Relaxed structures: MgBi2Te4

Shear strain was applied to MgBi2Te4 between [0001] and [1-100]. The strain is the decrease of the right angle between them, in hundredths of a radian. Indices refer to the conventional cell of the ordered crystal (R-3m). Only the atoms relaxed in the strained cells.

MgBi2Te4 (R-3m), relaxed in optB86b-vdW (VASP):
{"group": "R-3m", "cell": {"a": 4.367, "c": 41.086}, "sites": [["Bi", "6c", 0, 0, 0.4237], ["Mg", "3a", 0, 0, 0], ["Te", "6c", 0, 0, 0.1328], ["Te", "6c", 0, 0, 0.2943]]}

MgBi2Te4 (R-3m), relaxed in HSE06+D3(BJ) (our DFT code):
{"group": "R-3m", "cell": {"a": 4.275, "c": 40.1}, "sites": [["Bi", "6c", 0, 0, 0.4242], ["Mg", "3a", 0, 0, 0], ["Te", "6c", 0, 0, 0.1335], ["Te", "6c", 0, 0, 0.2941]]}

MgBi2Te4 (R-3m), relaxed in LDA (CP2K):
{"group": "R-3m", "cell": {"a": 4.339, "c": 40.106}, "sites": [["Bi", "6c", 0, 0, 0.4248], ["Mg", "3a", 0, 0, 0], ["Te", "6c", 0, 0, 0.1341], ["Te", "6c", 0, 0, 0.2933]]}

MgBi2Te4 (R-3m), +1.2% shear strain between [0001] and [1-100], relaxed in r2SCAN+D3(BJ) (our DFT code):
{"group": "C2/m", "cell": {"a": 7.524, "b": 4.344, "c": 14.071, "beta": 99.58}, "sites": [["Bi", "4i", 0.0809, 0.5, 0.7326], ["Mg", "2a", 0, 0, 0], ["Te", "4i", 0.1254, 0, 0.3909], ["Te", "4i", 0.205, 0.5, 0.1154]]}

MgBi2Te4 (R-3m), +1.2% shear strain between [0001] and [1-100], relaxed in rVV10 (our DFT code):
{"group": "C2/m", "cell": {"a": 7.681, "b": 4.435, "c": 14.021, "beta": 99.83}, "sites": [["Bi", "4i", 0.0781, 0.5, 0.7277], ["Mg", "2a", 0, 0, 0], ["Te", "4i", 0.1295, 0, 0.3987], ["Te", "4i", 0.2066, 0.5, 0.1169]]}

MgBi2Te4 (R-3m), +1.2% shear strain between [0001] and [1-100], relaxed in optB86b-vdW (VASP):
{"group": "C2/m", "cell": {"a": 7.564, "b": 4.367, "c": 13.893, "beta": 99.77}, "sites": [["Bi", "4i", 0.0787, 0.5, 0.7288], ["Mg", "2a", 0, 0, 0], ["Te", "4i", 0.1291, 0, 0.3985], ["Te", "4i", 0.2063, 0.5, 0.1172]]}

MgBi2Te4 (R-3m), +1.2% shear strain between [0001] and [1-100], relaxed in HSE06+D3(BJ) (our DFT code):
{"group": "C2/m", "cell": {"a": 7.403, "b": 4.274, "c": 13.568, "beta": 99.79}, "sites": [["Bi", "4i", 0.0778, 0.5, 0.7277], ["Mg", "2a", 0, 0, 0], ["Te", "4i", 0.1304, 0, 0.4003], ["Te", "4i", 0.2068, 0.5, 0.1177]]}

MgBi2Te4 (R-3m), +1.2% shear strain between [0001] and [1-100], relaxed in LDA (CP2K):
{"group": "C2/m", "cell": {"a": 7.515, "b": 4.339, "c": 13.572, "beta": 99.95}, "sites": [["Bi", "4i", 0.0772, 0.5, 0.7257], ["Mg", "2a", 0, 0, 0], ["Te", "4i", 0.1311, 0, 0.4023], ["Te", "4i", 0.2078, 0.5, 0.1202]]}

MgBi2Te4 (R-3m), +2.4% shear strain between [0001] and [1-100], relaxed in r2SCAN+D3(BJ) (our DFT code):
{"group": "C2/m", "cell": {"a": 7.524, "b": 4.344, "c": 14.042, "beta": 98.91}, "sites": [["Bi", "4i", 0.084, 0.5, 0.7329], ["Mg", "2a", 0, 0, 0], ["Te", "4i", 0.1207, 0, 0.3907], ["Te", "4i", 0.205, 0.5, 0.1154]]}

MgBi2Te4 (R-3m), +2.4% shear strain between [0001] and [1-100], relaxed in rVV10 (our DFT code):
{"group": "C2/m", "cell": {"a": 7.682, "b": 4.435, "c": 13.992, "beta": 99.17}, "sites": [["Bi", "4i", 0.0803, 0.5, 0.7278], ["Mg", "2a", 0, 0, 0], ["Te", "4i", 0.126, 0, 0.3985], ["Te", "4i", 0.2075, 0.5, 0.1169]]}

MgBi2Te4 (R-3m), +2.4% shear strain between [0001] and [1-100], relaxed in optB86b-vdW (VASP):
{"group": "C2/m", "cell": {"a": 7.564, "b": 4.367, "c": 13.864, "beta": 99.1}, "sites": [["Bi", "4i", 0.0811, 0.5, 0.729], ["Mg", "2a", 0, 0, 0], ["Te", "4i", 0.1252, 0, 0.3983], ["Te", "4i", 0.2067, 0.5, 0.1172]]}

MgBi2Te4 (R-3m), +2.4% shear strain between [0001] and [1-100], relaxed in HSE06+D3(BJ) (our DFT code):
{"group": "C2/m", "cell": {"a": 7.404, "b": 4.274, "c": 13.539, "beta": 99.12}, "sites": [["Bi", "4i", 0.0799, 0.5, 0.7278], ["Mg", "2a", 0, 0, 0], ["Te", "4i", 0.127, 0, 0.4002], ["Te", "4i", 0.2074, 0.5, 0.1177]]}

MgBi2Te4 (R-3m), +2.4% shear strain between [0001] and [1-100], relaxed in LDA (CP2K):
{"group": "C2/m", "cell": {"a": 7.515, "b": 4.339, "c": 13.543, "beta": 99.28}, "sites": [["Bi", "4i", 0.079, 0.5, 0.7259], ["Mg", "2a", 0, 0, 0], ["Te", "4i", 0.1282, 0, 0.4021], ["Te", "4i", 0.2089, 0.5, 0.1202]]}

MgBi2Te4 (R-3m), +3.6% shear strain between [0001] and [1-100], relaxed in r2SCAN+D3(BJ) (our DFT code) (doubtful):
{"group": "C2/m", "cell": {"a": 7.525, "b": 4.344, "c": 14.013, "beta": 98.24}, "sites": [["Bi", "4i", 0.0871, 0.5, 0.7331], ["Mg", "2a", 0, 0, 0], ["Te", "4i", 0.116, 0, 0.3904], ["Te", "4i", 0.205, 0.5, 0.1153]]}

MgBi2Te4 (R-3m), +3.6% shear strain between [0001] and [1-100], relaxed in rVV10 (our DFT code):
{"group": "C2/m", "cell": {"a": 7.682, "b": 4.435, "c": 13.963, "beta": 98.5}, "sites": [["Bi", "4i", 0.0823, 0.5, 0.728], ["Mg", "2a", 0, 0, 0], ["Te", "4i", 0.1228, 0, 0.3983], ["Te", "4i", 0.2086, 0.5, 0.1169]]}

MgBi2Te4 (R-3m), +3.6% shear strain between [0001] and [1-100], relaxed in optB86b-vdW (VASP):
{"group": "C2/m", "cell": {"a": 7.565, "b": 4.367, "c": 13.835, "beta": 98.43}, "sites": [["Bi", "4i", 0.0833, 0.5, 0.7292], ["Mg", "2a", 0, 0, 0], ["Te", "4i", 0.1216, 0, 0.398], ["Te", "4i", 0.2072, 0.5, 0.1171]]}

MgBi2Te4 (R-3m), +3.6% shear strain between [0001] and [1-100], relaxed in HSE06+D3(BJ) (our DFT code):
{"group": "C2/m", "cell": {"a": 7.404, "b": 4.274, "c": 13.511, "beta": 98.46}, "sites": [["Bi", "4i", 0.0817, 0.5, 0.728], ["Mg", "2a", 0, 0, 0], ["Te", "4i", 0.1239, 0, 0.3999], ["Te", "4i", 0.2082, 0.5, 0.1177]]}

MgBi2Te4 (R-3m), +3.6% shear strain between [0001] and [1-100], relaxed in LDA (CP2K):
{"group": "C2/m", "cell": {"a": 7.516, "b": 4.339, "c": 13.515, "beta": 98.61}, "sites": [["Bi", "4i", 0.0807, 0.5, 0.7261], ["Mg", "2a", 0, 0, 0], ["Te", "4i", 0.1254, 0, 0.4018], ["Te", "4i", 0.21, 0.5, 0.1202]]}
